Relaxed structures from a DFT study of Zr on Sc's site in ScAl7N8 (Cm)

They can include metastable forms and reference structures, such as a clean host or a free molecule. Learned potentials proposed many of the starting structures, and made any amorphous part.

A periodic cell (Al28N32Sc3Zr, charge +1), relaxed in r2SCAN:
64
Lattice="-5.0116 6.3218 5.4805 5.0116 6.3218 -5.4805 -5.0257 6.3218 -5.484" pbc="T T T"
Al 0.027 11.039 -8.191
N -0.638 9.482 -7.423
Al -2.52 9.48 -7.326
Al -2.448 12.643 -7.307
N -0.529 12.643 -7.313
Al 0.044 6.322 -5.455
N 2.014 6.322 -5.464
Zr 4.999 6.324 -5.482
Al -4.983 9.508 -5.467
N -3.037 9.478 -5.466
Sc -0.01 9.484 -5.488
N 2.064 9.485 -5.483
N -2.958 12.643 -5.486
Al -4.984 15.777 -5.465
N -3.038 15.809 -5.466
N -0.578 7.806 -4.496
Al -2.45 7.905 -4.526
Al 2.518 7.932 -4.526
N -5.609 8 -4.494
N -5.607 10.968 -4.493
Al -2.471 11.081 -4.542
N -0.589 11.157 -4.499
Al -2.471 14.206 -4.542
N -5.608 14.317 -4.492
N -5.609 17.288 -4.496
Al 0.035 11.062 -2.756
N -3.082 4.727 -2.729
Al 0.029 4.764 -2.73
N 1.937 4.753 -2.721
Al -4.984 7.925 -2.71
N -3.081 7.915 -2.729
Al 0.029 7.88 -2.73
N 1.937 7.89 -2.72
Al -4.987 11.041 -2.736
N -3.079 11.048 -2.729
Al -4.988 14.244 -2.736
N -3.08 14.241 -2.729
N -0.628 6.322 -1.935
N -5.649 9.483 -1.943
Al -7.437 12.643 -1.851
Al -2.543 12.645 -1.859
N -0.631 12.642 -1.942
Al -2.438 3.16 -1.827
N -0.52 3.158 -1.824
Al -2.51 6.321 -1.84
Al -7.531 9.484 -1.845
Al -2.44 9.483 -1.827
N -0.522 9.487 -1.823
N -5.53 12.643 -1.821
Al -4.982 6.322 0.023
N -3.03 6.322 0.015
Sc -0.005 6.321 0.001
Sc -5.023 9.48 -0.007
N -2.949 9.48 -0.003
N -7.98 12.642 -0.003
Al -2.464 4.73 0.942
Al -2.464 7.914 0.941
N -5.601 7.807 0.983
Al -2.494 11.033 0.953
Al -7.461 11.059 0.956
N -5.589 11.159 0.984
Al -4.977 7.902 2.727
N -3.075 4.759 2.759
N -3.075 7.883 2.759

A periodic cell (Al28N32Sc3Zr, charge -1, atomic moments summing to 1.1 μB), relaxed in r2SCAN:
64
Lattice="-5.0116 6.3218 5.4805 5.0116 6.3218 -5.4805 -5.0257 6.3218 -5.484" pbc="T T T"
Al 0.053 11.015 -8.187
N -0.632 9.461 -7.398
Al -2.509 9.483 -7.327
Al -2.419 12.644 -7.348
N -0.502 12.643 -7.314
N -3.03 6.322 -5.471
Al 0.021 6.322 -5.456
Zr 4.667 6.322 -5.465
Al -4.955 9.524 -5.455
N -3.016 9.496 -5.473
Sc -0.006 9.451 -5.473
N 2.067 9.475 -5.475
Sc -4.989 12.643 -5.501
N -2.916 12.644 -5.504
Al -4.955 15.763 -5.455
N -3.016 15.792 -5.473
N -0.615 7.795 -4.484
Al -2.513 7.867 -4.544
Al 2.593 7.911 -4.526
N -5.603 11.008 -4.503
Al -2.447 11.079 -4.546
N -0.571 11.143 -4.519
Al -2.448 14.208 -4.546
N -5.603 14.278 -4.502
N -5.576 8.152 -4.416
N -5.578 17.135 -4.417
Al 0.051 11.073 -2.76
N -3.059 4.717 -2.703
N 1.929 4.749 -2.723
Al 0.024 4.763 -2.737
Al -4.957 7.949 -2.706
N -3.058 7.926 -2.703
Al 0.024 7.881 -2.738
N 1.93 7.893 -2.724
N -3.091 11.044 -2.744
Al -4.999 11.053 -2.738
Al -5 14.233 -2.737
N -3.093 14.242 -2.744
N -0.648 12.642 -2.085
N -0.627 6.322 -1.936
N -5.643 9.504 -1.919
Al -2.514 12.643 -1.877
Al -2.427 3.139 -1.813
N -0.51 3.157 -1.825
Al -2.504 6.322 -1.835
Al -7.52 9.481 -1.847
Al -2.426 9.504 -1.812
N -0.509 9.486 -1.824
Al -7.5 12.643 -1.792
N -5.566 12.642 -1.821
Al -4.976 6.322 0.022
N -3.033 6.321 0.017
Sc -5.018 9.513 0.007
N -2.945 9.489 0.006
N -3.046 12.642 -0.013
Al -2.456 4.727 0.936
Al -2.456 7.915 0.937
Al -7.525 11.099 0.937
N -5.583 7.822 0.962
Al -2.421 11.053 0.956
N -5.627 11.17 0.997
N -3.06 4.749 2.749
Al -4.962 7.891 2.721
N -3.062 7.893 2.749

A periodic cell (Al28N32Sc3Zr, charge -3), relaxed in r2SCAN:
64
Lattice="-5.0116 6.3218 5.4805 5.0116 6.3218 -5.4805 -5.0257 6.3218 -5.484" pbc="T T T"
Al 0.085 11.131 -8.246
N -0.579 9.503 -7.512
Al -2.449 9.515 -7.363
Al -2.44 12.668 -7.283
N -0.534 12.643 -7.223
Sc -0.276 9.502 -5.483
N 1.846 9.52 -5.515
N -2.72 9.626 -5.509
Sc -4.998 12.584 -5.468
N -2.995 15.785 -5.453
Al -4.883 9.275 -5.432
N -2.932 12.677 -5.443
Al -4.944 15.828 -5.443
Zr -5.144 6.58 -5.311
Al -2.758 7.842 -4.56
N -0.586 7.772 -4.47
Al 2.174 7.92 -4.523
N -5.563 10.875 -4.526
Al -2.392 11.146 -4.501
Al -2.418 14.223 -4.507
N -5.564 14.301 -4.532
N -5.608 17.28 -4.49
N -0.531 11.225 -4.41
Al -4.875 7.841 -2.882
Al -4.97 10.997 -2.762
Al -4.96 14.25 -2.763
N -3.031 4.735 -2.717
Al 0.028 4.742 -2.717
N 1.942 4.779 -2.72
Al -0.079 7.889 -2.688
N -3.06 11.058 -2.715
Al 0.085 11.116 -2.682
N -3.061 14.24 -2.718
N 1.807 7.879 -2.63
N -2.911 7.965 -2.567
N -5.594 9.434 -1.957
N -0.612 6.284 -1.901
Al -7.49 9.445 -1.858
Al -7.429 12.626 -1.858
N -5.513 12.632 -1.901
N -0.623 12.656 -1.929
Al -2.469 3.169 -1.781
N -0.555 3.191 -1.809
Al -2.479 6.324 -1.815
Al -2.384 9.527 -1.772
N -0.491 9.538 -1.783
Al -2.513 12.649 -1.824
N -7.791 12.527 -0.084
N -2.984 6.304 0.048
Sc -4.99 9.453 -0.014
N -2.923 9.492 0.039
Al -5.112 12.61 0.005
N -3.141 12.594 -0.011
Al -4.936 6.337 0.076
Al -2.454 4.645 0.92
Al -2.418 7.914 0.934
Al -7.457 11.066 0.944
N -5.548 7.827 1.048
N -5.57 11.097 1.004
Al -2.471 11.068 0.954
N -1.082 1.751 1.093
N -3.026 4.725 2.739
N -3.01 7.902 2.735
Al -4.923 7.905 2.864

A periodic cell (Al28N32Sc3Zr, charge -3, atomic moments summing to 1 μB), relaxed in r2SCAN:
64
Lattice="-5.0116 6.3218 5.4805 5.0116 6.3218 -5.4805 -5.0257 6.3218 -5.484" pbc="T T T"
Al 0.063 11.158 -8.296
N -0.569 9.516 -7.537
Al -2.438 9.529 -7.387
Al -2.442 12.665 -7.282
N -0.54 12.651 -7.207
Sc -0.248 9.522 -5.507
N 1.875 9.498 -5.502
N -2.692 9.659 -5.541
Sc -5.012 12.575 -5.469
Al -4.974 15.818 -5.454
Al -4.882 9.274 -5.414
N -2.946 12.682 -5.444
N -3.012 15.787 -5.449
Zr -4.908 6.595 -5.315
N -0.612 7.804 -4.472
Al -2.656 7.933 -4.549
Al 2.234 7.897 -4.53
N -5.577 10.869 -4.516
Al -2.388 11.157 -4.505
Al -2.428 14.219 -4.5
N -5.575 14.29 -4.533
N -5.638 17.273 -4.544
N -0.523 11.221 -4.412
Al -4.915 7.852 -2.851
Al -4.975 10.994 -2.757
Al -4.958 14.252 -2.769
N -3.043 4.727 -2.716
Al 0.034 4.746 -2.718
N 1.945 4.789 -2.739
Al -0.059 7.884 -2.701
N -3.071 11.046 -2.72
Al 0.058 11.097 -2.672
N -3.061 14.233 -2.711
N -2.96 7.946 -2.58
N 1.824 7.88 -2.645
N -0.617 6.292 -1.91
N -5.614 9.44 -1.942
Al -7.42 12.629 -1.868
N -5.52 12.635 -1.903
N -0.66 12.607 -1.897
Al -2.467 3.167 -1.78
N -0.554 3.208 -1.802
Al -2.489 6.316 -1.818
Al -7.504 9.449 -1.847
Al -2.408 9.511 -1.778
N -0.51 9.504 -1.797
Al -2.522 12.634 -1.801
N -7.749 12.557 -0.063
N -2.987 6.299 0.049
Sc -5.003 9.448 0.003
N -2.944 9.484 0.03
Al -5.136 12.623 0.009
N -3.19 12.604 -0.009
Al -4.939 6.341 0.084
Al -2.462 4.644 0.93
Al -2.431 7.913 0.938
Al -2.471 11.085 0.922
Al -7.45 11.055 0.955
N -5.578 11.102 1.009
N -1.014 1.687 1.092
N -5.557 7.82 1.072
N -3.022 7.901 2.742
N -3.043 4.727 2.753
Al -4.951 7.885 2.909

A periodic cell (Al28N32Sc3Zr, charge -2, atomic moments summing to 0.4 μB), relaxed in r2SCAN:
64
Lattice="-5.0116 6.3218 5.4805 5.0116 6.3218 -5.4805 -5.0257 6.3218 -5.484" pbc="T T T"
Al 0.068 11.09 -8.222
N -0.59 9.491 -7.493
Al -2.461 9.513 -7.359
N -0.523 12.645 -7.252
Al -2.441 12.665 -7.288
Sc -0.239 9.502 -5.475
N 1.878 9.504 -5.503
N -2.758 9.62 -5.507
Sc -5.007 12.59 -5.468
N -2.938 12.676 -5.455
N -3.011 15.783 -5.454
Zr -5.049 6.538 -5.356
Al -4.876 9.303 -5.41
Al -4.957 15.82 -5.445
Al -2.687 7.864 -4.572
N -0.614 7.778 -4.471
Al 2.242 7.918 -4.519
N -5.569 10.882 -4.515
Al -2.404 11.147 -4.507
Al -2.433 14.22 -4.516
N -5.571 14.303 -4.52
N -5.588 17.301 -4.487
N -6.023 8.038 -4.389
N -0.539 11.226 -4.422
Al -4.931 7.882 -2.833
Al -4.974 11.01 -2.752
Al -4.96 14.245 -2.755
N -3.045 4.733 -2.719
Al 0.034 4.746 -2.71
N 1.947 4.779 -2.724
Al -0.056 7.886 -2.698
N -3.062 11.061 -2.714
Al 0.072 11.107 -2.69
N -3.059 14.24 -2.718
N 1.828 7.882 -2.647
N -2.985 7.954 -2.608
N -0.621 6.295 -1.906
N -5.614 9.453 -1.941
Al -7.427 12.619 -1.859
N -5.517 12.634 -1.881
N -0.62 12.664 -1.911
Al -2.46 3.166 -1.781
N -0.536 3.177 -1.795
Al -2.491 6.326 -1.822
Al -7.508 9.456 -1.848
Al -2.403 9.515 -1.788
N -0.506 9.523 -1.793
Al -2.52 12.651 -1.82
N -7.821 12.521 -0.074
N -2.988 6.309 0.042
Sc -4.984 9.462 -0.009
N -2.915 9.495 0.034
Al -5.091 12.616 0.017
N -3.128 12.607 -0.002
Al -4.938 6.338 0.061
Al -2.457 4.655 0.924
Al -2.424 7.914 0.942
Al -7.451 11.047 0.946
N -5.56 7.825 1.03
N -5.572 11.104 1.011
Al -2.463 11.075 0.951
N -3.04 4.729 2.74
N -3.029 7.897 2.747
Al -4.942 7.909 2.818

A periodic cell (Al28N32Sc3Zr, charge -2, atomic moments summing to 1.5 μB), relaxed in r2SCAN:
64
Lattice="-5.0116 6.3218 5.4805 5.0116 6.3218 -5.4805 -5.0257 6.3218 -5.484" pbc="T T T"
Al 0.048 11.153 -8.286
N -0.604 9.522 -7.481
Al -2.479 9.503 -7.348
Al -2.453 12.653 -7.273
N -0.557 12.65 -7.205
Al -0.057 6.31 -5.467
N 1.897 6.318 -5.46
Al -4.927 9.371 -5.486
Sc -0.128 9.505 -5.5
N 1.948 9.496 -5.492
N -2.912 9.563 -5.48
Sc -5.027 12.612 -5.477
Al -4.985 15.815 -5.455
N -2.958 12.66 -5.444
N -3.02 15.782 -5.449
Zr -4.873 6.538 -5.343
N -0.61 7.808 -4.482
Al -2.55 7.87 -4.539
Al 2.385 7.924 -4.521
N -5.588 10.922 -4.516
Al -2.44 11.112 -4.503
Al -2.441 14.206 -4.498
N -5.589 14.305 -4.515
N -5.642 17.269 -4.534
N -5.854 8.101 -4.406
N -0.566 11.176 -4.444
Al -4.954 7.841 -2.777
Al -4.974 14.26 -2.753
N -3.053 4.725 -2.719
Al 0.031 4.762 -2.727
N 1.939 4.775 -2.719
Al -0.017 7.887 -2.718
N 1.874 7.881 -2.676
Al -4.985 11.006 -2.749
N -3.084 11.045 -2.71
Al 0.038 11.084 -2.691
N -3.074 14.237 -2.705
N -3.021 7.951 -2.646
N -0.629 6.315 -1.928
N -5.626 9.453 -1.924
Al -7.415 12.627 -1.871
N -5.511 12.64 -1.879
N -0.663 12.595 -1.912
Al -2.461 3.169 -1.802
N -0.558 3.215 -1.827
Al -2.506 6.323 -1.835
Al -7.51 9.463 -1.837
Al -2.422 9.505 -1.793
N -0.515 9.486 -1.808
Al -2.518 12.635 -1.808
N -7.761 12.551 -0.062
N -3.01 6.311 0.034
Sc -5.011 9.443 0.015
N -2.95 9.483 0.017
Al -4.968 6.33 0.087
Al -2.457 4.683 0.932
Al -2.444 7.919 0.941
Al -2.469 11.07 0.934
Al -7.442 11.043 0.955
N -5.565 11.121 0.997
N -5.572 7.807 1.073
N -3.056 4.733 2.747
N -3.027 7.893 2.744
Al -4.955 7.871 2.9

A periodic cell (Al28N32Sc3Zr, atomic moments summing to 0.6 μB), relaxed in r2SCAN:
64
Lattice="-5.0116 6.3218 5.4805 5.0116 6.3218 -5.4805 -5.0257 6.3218 -5.484" pbc="T T T"
Al 0.044 11.041 -8.21
N -0.635 9.485 -7.424
Al -2.513 9.483 -7.324
Al -2.439 12.646 -7.305
N -0.522 12.645 -7.304
Al 0.039 6.32 -5.451
N 2.03 6.33 -5.464
Zr 4.865 6.43 -5.542
Al -4.96 9.48 -5.458
N -3.014 9.491 -5.464
Sc -0.026 9.476 -5.491
N 2.046 9.491 -5.483
Sc -5.015 12.64 -5.483
N -2.941 12.648 -5.48
N -3.024 15.803 -5.462
Al -4.967 15.804 -5.45
Al -2.475 7.878 -4.55
N -0.582 7.802 -4.487
Al 2.51 7.953 -4.507
N -5.603 10.968 -4.503
Al -2.46 11.081 -4.54
N -0.58 11.153 -4.506
Al -2.456 14.214 -4.536
N -5.599 14.313 -4.506
N -5.579 17.265 -4.474
N -5.65 8.064 -4.422
Al 0.045 11.059 -2.76
N -3.067 4.729 -2.719
Al 0.031 4.763 -2.727
N 1.94 4.758 -2.719
Al -4.978 7.935 -2.696
N -3.073 7.92 -2.724
Al 0.021 7.884 -2.724
N 1.924 7.895 -2.701
Al -4.997 11.042 -2.74
N -3.092 11.041 -2.736
Al -4.994 14.25 -2.744
N -3.088 14.247 -2.731
N -0.666 12.623 -2.028
N -0.626 6.321 -1.93
N -5.645 9.494 -1.92
Al -2.55 12.643 -1.879
Al -2.436 3.161 -1.822
N -0.521 3.157 -1.819
Al -2.506 6.323 -1.84
Al -7.526 9.491 -1.834
Al -2.435 9.488 -1.825
N -0.518 9.489 -1.821
N -5.528 12.646 -1.822
Al -7.456 12.654 -1.814
Al -4.977 6.325 0.029
N -3.029 6.324 0.014
Sc -5.018 9.491 0.011
N -2.942 9.488 -0.002
N -7.967 12.633 0.001
Al -2.459 4.731 0.938
Al -2.451 7.916 0.932
Al -7.488 11.083 0.943
N -5.586 7.813 0.992
Al -2.445 11.034 0.958
N -5.592 11.162 0.996
Al -4.951 7.891 2.748
N -3.05 7.892 2.742
N -3.064 4.76 2.755

A periodic cell (Al56N64Sc7Zr, charge +1), relaxed in r2SCAN:
128
Lattice="-10.0372 -6.3218 -0.0035 10.0372 -6.3218 0.0035 0.0141 -6.3218 10.9645" pbc="T T T"
N -2.95 -9.481 0
Al 0.041 -9.454 0.02
N 1.985 -9.487 0.018
N -7.997 -6.322 -0.003
Al -4.97 -6.322 0.028
N -3.026 -6.322 0.016
N 2.075 -6.322 0.002
Al 5.051 -6.322 0.029
N 7.032 -6.322 0.02
N -2.95 -3.163 0
Al 0.041 -3.191 0.02
N 1.985 -3.157 0.018
Al -2.464 -7.913 0.949
Al 2.561 -7.885 0.95
Al 2.561 -4.759 0.95
Al -2.464 -4.73 0.948
Al 2.568 -11.059 0.96
Al -2.502 -11.034 0.955
N -0.587 -10.969 0.99
N -0.58 -7.997 0.99
Al -7.469 -7.908 0.957
Al 7.535 -7.932 0.958
N -5.602 -7.803 0.985
N 4.448 -7.81 0.988
N -5.602 -4.841 0.985
N 4.448 -4.833 0.987
N -0.58 -4.647 0.991
N -0.587 -1.675 0.988
Al -4.988 -11.08 2.75
Al -4.985 -7.882 2.75
Al 0.037 -7.917 2.749
Al -4.985 -4.762 2.749
N -3.075 -11.077 2.759
Al 0.037 -11.038 2.777
N 1.937 -11.049 2.755
Al -10.001 -7.928 2.773
N -8.101 -7.916 2.751
N -3.078 -7.887 2.755
N 1.946 -7.917 2.757
Al 5.049 -7.885 2.754
N 6.962 -7.889 2.762
N -3.078 -4.757 2.755
Al 0.037 -4.726 2.75
N 1.945 -4.727 2.757
N -0.627 -9.481 3.541
N -5.646 -6.322 3.542
N 4.397 -6.322 3.547
N -0.627 -3.163 3.541
Al 2.514 -12.644 3.646
Al -2.513 -9.478 3.643
Al 7.525 -9.488 3.647
Al 2.514 -6.322 3.644
Al -2.439 -12.644 3.663
N -0.518 -12.644 3.658
Al -7.45 -9.487 3.658
N -5.535 -9.482 3.661
Al 2.588 -9.479 3.662
N 4.502 -9.483 3.664
Al -2.434 -6.322 3.656
N -0.515 -6.322 3.662
N -2.942 -12.644 5.482
Al 0.044 -12.643 5.517
N 1.994 -12.644 5.498
Sc 5.019 -12.644 5.481
N -7.966 -9.484 5.478
Al -4.977 -9.482 5.51
N -3.022 -9.483 5.498
Sc 0 -9.483 5.48
N 2.071 -9.482 5.482
Al 5.06 -9.483 5.514
N 7.014 -9.482 5.501
Sc 10.037 -9.483 5.484
N -2.947 -6.322 5.479
Al 0.042 -6.322 5.507
N 1.993 -6.322 5.5
Sc 5.022 -6.322 5.484
Al -2.457 -14.209 6.428
Al 2.561 -14.239 6.427
Al -2.457 -11.078 6.428
Al 7.573 -11.078 6.425
Al -7.474 -11.048 6.42
Al 2.56 -11.048 6.427
Al -2.464 -7.887 6.421
Al 2.563 -7.917 6.424
N -0.573 -14.132 6.472
N -0.572 -11.155 6.472
N -5.593 -10.969 6.471
N 4.443 -10.969 6.472
N -5.594 -7.996 6.469
N 4.444 -7.995 6.474
N -0.579 -7.805 6.471
N -0.579 -4.838 6.471
Al -4.974 -14.244 8.227
N -3.067 -14.238 8.24
Al 0.046 -14.201 8.229
N 1.953 -14.211 8.241
Al -9.993 -11.06 8.206
N -8.092 -11.082 8.239
N -3.067 -11.05 8.24
Al 0.046 -11.086 8.229
N 1.953 -11.077 8.241
Al -4.974 -11.043 8.227
Al 5.055 -11.042 8.229
N 6.968 -11.047 8.24
Al -4.982 -7.924 8.225
N -3.069 -7.919 8.236
Al 0.044 -7.906 8.209
N 1.945 -7.885 8.243
N -0.611 -12.644 9.03
N -5.635 -9.484 9.026
N 4.403 -9.482 9.03
N -0.623 -6.322 9.027
Al -2.431 -15.802 9.138
N -0.51 -15.809 9.147
Al 2.523 -15.803 9.122
Al -7.428 -12.644 9.114
N -5.528 -12.644 9.149
Al -2.494 -12.644 9.123
Al 2.595 -12.644 9.141
N 4.518 -12.644 9.148
Al 7.497 -12.644 9.11
Al -2.431 -9.486 9.138
N -0.509 -9.478 9.148
Al 2.523 -9.486 9.121
Sc 0.014 -12.644 10.963
Zr 10.03 -12.642 10.966
Sc -5.01 -9.486 10.957
Sc 5.027 -9.479 10.961

A periodic cell (Al28N32Sc3Zr, charge +1), relaxed in HSE06:
64
Lattice="-5.0116 6.3218 5.4805 5.0116 6.3218 -5.4805 -5.0257 6.3218 -5.484" pbc="T T T"
Al 0.028 11.039 -8.193
N -0.632 9.483 -7.418
Al -2.518 9.483 -7.325
Al -2.447 12.643 -7.307
N -0.526 12.644 -7.314
N -2.985 6.323 -5.483
Al 0.035 6.321 -5.453
N 2.006 6.322 -5.466
Al -4.985 9.509 -5.463
N -3.038 9.478 -5.466
Sc -0.013 9.485 -5.487
N 2.055 9.482 -5.481
N -2.963 12.643 -5.486
Al -4.984 15.78 -5.464
N -3.037 15.808 -5.466
N -0.579 7.811 -4.499
Al -2.453 7.907 -4.525
Al 2.52 7.929 -4.529
N -5.604 7.986 -4.504
N -5.606 10.974 -4.497
Al -2.472 11.081 -4.541
N -0.587 11.152 -4.498
Al -2.472 14.205 -4.541
N -5.606 14.315 -4.497
N -5.604 17.299 -4.501
Al 0.035 11.063 -2.753
N -3.078 4.727 -2.727
Al 0.029 4.764 -2.731
N 1.939 4.753 -2.723
Al -4.984 7.927 -2.715
N -3.079 7.917 -2.727
Al 0.029 7.877 -2.731
N 1.94 7.89 -2.723
Al -4.989 11.041 -2.739
N -3.078 11.047 -2.727
Al -4.988 14.247 -2.739
N -3.077 14.237 -2.727
N -0.624 6.32 -1.93
N -5.644 9.482 -1.937
Al -7.439 12.643 -1.851
Al -2.54 12.642 -1.857
N -0.623 12.645 -1.93
Al -2.438 3.158 -1.824
N -0.519 3.156 -1.822
Al -2.508 6.322 -1.84
Al -7.529 9.483 -1.845
Al -2.436 9.485 -1.823
N -0.518 9.485 -1.823
N -5.531 12.644 -1.821
Al -4.984 6.32 0.025
N -3.032 6.322 0.014
Sc -0.004 6.322 0.001
Sc -5.024 9.481 -0.007
N -2.956 9.482 0
Zr -0.018 12.639 -0.002
Al -2.465 4.729 0.94
Al -2.464 7.913 0.94
N -5.599 7.812 0.98
Al -2.492 11.036 0.952
Al -7.467 11.06 0.954
N -5.592 11.153 0.982
Al -4.976 7.903 2.724
N -3.073 4.758 2.758
N -3.072 7.886 2.759

A periodic cell (Al28N32Sc3Zr, charge -1, net moment 2 μB), relaxed in HSE06:
64
Lattice="-5.0116 6.3218 5.4805 5.0116 6.3218 -5.4805 -5.0257 6.3218 -5.484" pbc="T T T"
Al 0.051 11.016 -8.192
N -0.63 9.464 -7.391
Al -2.512 9.48 -7.324
Al -2.422 12.643 -7.341
N -0.507 12.643 -7.316
N -3.021 6.322 -5.472
Al 0.034 6.321 -5.455
Zr 4.691 6.322 -5.473
Al -4.959 9.517 -5.452
N -3.02 9.494 -5.471
Sc -0.005 9.456 -5.474
N 2.058 9.484 -5.48
Sc -4.99 12.643 -5.499
N -2.925 12.643 -5.498
Al -4.959 15.77 -5.452
N -3.02 15.793 -5.47
N -0.605 7.801 -4.489
Al -2.508 7.865 -4.548
Al 2.585 7.927 -4.518
N -5.601 11.012 -4.507
Al -2.449 11.077 -4.546
N -0.569 11.139 -4.519
Al -2.449 14.21 -4.546
N -5.601 14.275 -4.507
N -5.58 8.137 -4.423
N -5.581 17.15 -4.423
Al 0.051 11.077 -2.756
N -3.059 4.718 -2.708
N 1.928 4.749 -2.717
Al 0.02 4.762 -2.736
Al -4.96 7.949 -2.711
N -3.059 7.924 -2.708
Al 0.02 7.881 -2.737
N 1.928 7.894 -2.717
N -3.094 11.042 -2.745
Al -5.003 11.05 -2.739
Al -5.003 14.237 -2.739
N -3.094 14.245 -2.745
N -0.653 12.643 -2.073
N -0.624 6.321 -1.928
N -5.641 9.501 -1.91
Al -2.523 12.643 -1.882
Al -2.428 3.143 -1.816
N -0.512 3.154 -1.823
Al -2.507 6.322 -1.84
Al -7.523 9.485 -1.843
Al -2.428 9.5 -1.816
N -0.512 9.488 -1.823
Al -7.493 12.643 -1.791
N -5.558 12.643 -1.82
Al -4.98 6.321 0.021
N -3.035 6.321 0.013
Sc -5.017 9.509 0.007
N -2.954 9.481 0.001
N -3.022 12.643 -0.008
Al -2.456 4.73 0.936
Al -2.456 7.912 0.936
Al -7.52 11.1 0.933
N -5.581 7.826 0.961
Al -2.427 11.038 0.962
N -5.616 11.164 0.991
N -3.059 4.752 2.748
Al -4.961 7.887 2.725
N -3.059 7.891 2.748

A periodic cell (Al28N32Sc3Zr, charge -3, net moment 2 μB), relaxed in HSE06:
64
Lattice="-5.0116 6.3218 5.4805 5.0116 6.3218 -5.4805 -5.0257 6.3218 -5.484" pbc="T T T"
Al 0.059 11.151 -8.291
N -0.565 9.51 -7.524
Al -2.438 9.526 -7.386
Al -2.442 12.664 -7.281
Al -2.498 15.771 -7.327
N -0.539 12.65 -7.21
Sc -0.246 9.523 -5.505
N 1.87 9.5 -5.499
N -2.681 9.663 -5.539
Sc -5.014 12.575 -5.47
Al -4.979 15.819 -5.451
Al -4.886 9.27 -5.41
N -2.954 12.683 -5.443
N -3.014 15.786 -5.447
Zr -4.898 6.609 -5.306
Al -2.651 7.929 -4.56
N -0.606 7.809 -4.478
Al 2.227 7.899 -4.525
N -5.574 10.875 -4.521
Al -2.384 11.16 -4.504
Al -2.427 14.219 -4.499
N -5.57 14.282 -4.538
N -5.632 17.285 -4.546
N -0.516 11.215 -4.414
Al -4.925 7.86 -2.845
Al -4.979 10.99 -2.758
Al -4.959 14.251 -2.77
N -3.046 4.722 -2.712
Al 0.031 4.743 -2.719
N 1.944 4.788 -2.738
Al -0.067 7.884 -2.701
N -3.073 11.046 -2.72
Al 0.056 11.104 -2.669
N -3.06 14.231 -2.71
N -2.966 7.944 -2.589
N 1.817 7.879 -2.641
N -0.615 6.29 -1.902
N -5.618 9.445 -1.928
Al -7.417 12.633 -1.873
N -5.516 12.633 -1.903
N -0.653 12.614 -1.882
Al -2.466 3.164 -1.778
N -0.552 3.203 -1.801
Al -2.491 6.317 -1.823
Al -2.41 9.507 -1.783
N -0.511 9.508 -1.796
Al -2.519 12.632 -1.803
N -7.751 12.546 -0.069
N -2.988 6.297 0.045
Sc -5.003 9.448 0.004
N -2.951 9.487 0.026
Al -5.131 12.624 0.01
N -3.183 12.604 -0.009
Al -4.941 6.341 0.083
Al -2.462 4.646 0.932
Al -2.428 7.915 0.929
Al -2.469 11.083 0.924
Al -7.447 11.051 0.96
N -5.573 11.098 1.003
N -1.02 1.684 1.093
N -5.554 7.826 1.065
N -3.02 7.902 2.732
N -3.043 4.728 2.753
Al -4.949 7.884 2.903

A periodic cell (Al28N32Sc3Zr, charge -2, net moment 3 μB), relaxed in HSE06:
64
Lattice="-5.0116 6.3218 5.4805 5.0116 6.3218 -5.4805 -5.0257 6.3218 -5.484" pbc="T T T"
Al 0.046 11.144 -8.282
N -0.603 9.517 -7.467
Al -2.481 9.5 -7.344
Al -2.454 12.653 -7.273
N -0.556 12.647 -7.209
Al -0.051 6.311 -5.465
N 1.905 6.319 -5.458
Al -4.934 9.376 -5.483
Sc -0.124 9.505 -5.497
N 1.943 9.499 -5.491
N -2.915 9.557 -5.475
Sc -5.028 12.614 -5.477
Al -4.988 15.817 -5.452
N -2.967 12.658 -5.443
N -3.022 15.781 -5.446
Zr -4.865 6.546 -5.342
N -0.601 7.813 -4.487
Al -2.542 7.861 -4.545
Al 2.384 7.93 -4.516
N -5.587 10.933 -4.517
Al -2.441 11.111 -4.505
Al -2.442 14.204 -4.498
N -5.585 14.3 -4.519
N -5.638 17.278 -4.533
N -5.853 8.099 -4.407
N -0.565 11.17 -4.449
Al -4.962 7.847 -2.772
Al -4.976 14.261 -2.754
N -3.054 4.719 -2.716
Al 0.028 4.762 -2.726
N 1.939 4.772 -2.716
N -3.026 7.95 -2.656
Al -0.021 7.887 -2.717
N 1.871 7.882 -2.67
Al -4.989 11.005 -2.748
N -3.087 11.043 -2.712
Al 0.035 11.089 -2.693
N -3.074 14.236 -2.705
N -0.627 6.315 -1.92
N -5.627 9.457 -1.912
Al -7.411 12.63 -1.876
N -5.507 12.641 -1.877
N -0.659 12.6 -1.905
Al -2.458 3.166 -1.8
N -0.554 3.209 -1.827
Al -2.508 6.323 -1.841
Al -7.513 9.465 -1.835
Al -2.423 9.501 -1.798
N -0.515 9.49 -1.807
Al -2.517 12.632 -1.809
N -7.761 12.543 -0.067
N -3.011 6.312 0.028
Sc -5.011 9.446 0.016
N -2.957 9.484 0.013
Al -4.97 6.329 0.086
Al -2.458 4.687 0.933
Al -2.443 7.92 0.934
Al -2.469 11.066 0.937
Al -7.439 11.04 0.959
N -5.56 11.117 0.994
N -5.57 7.813 1.062
N -3.058 4.735 2.747
N -3.026 7.894 2.737
Al -4.954 7.869 2.889
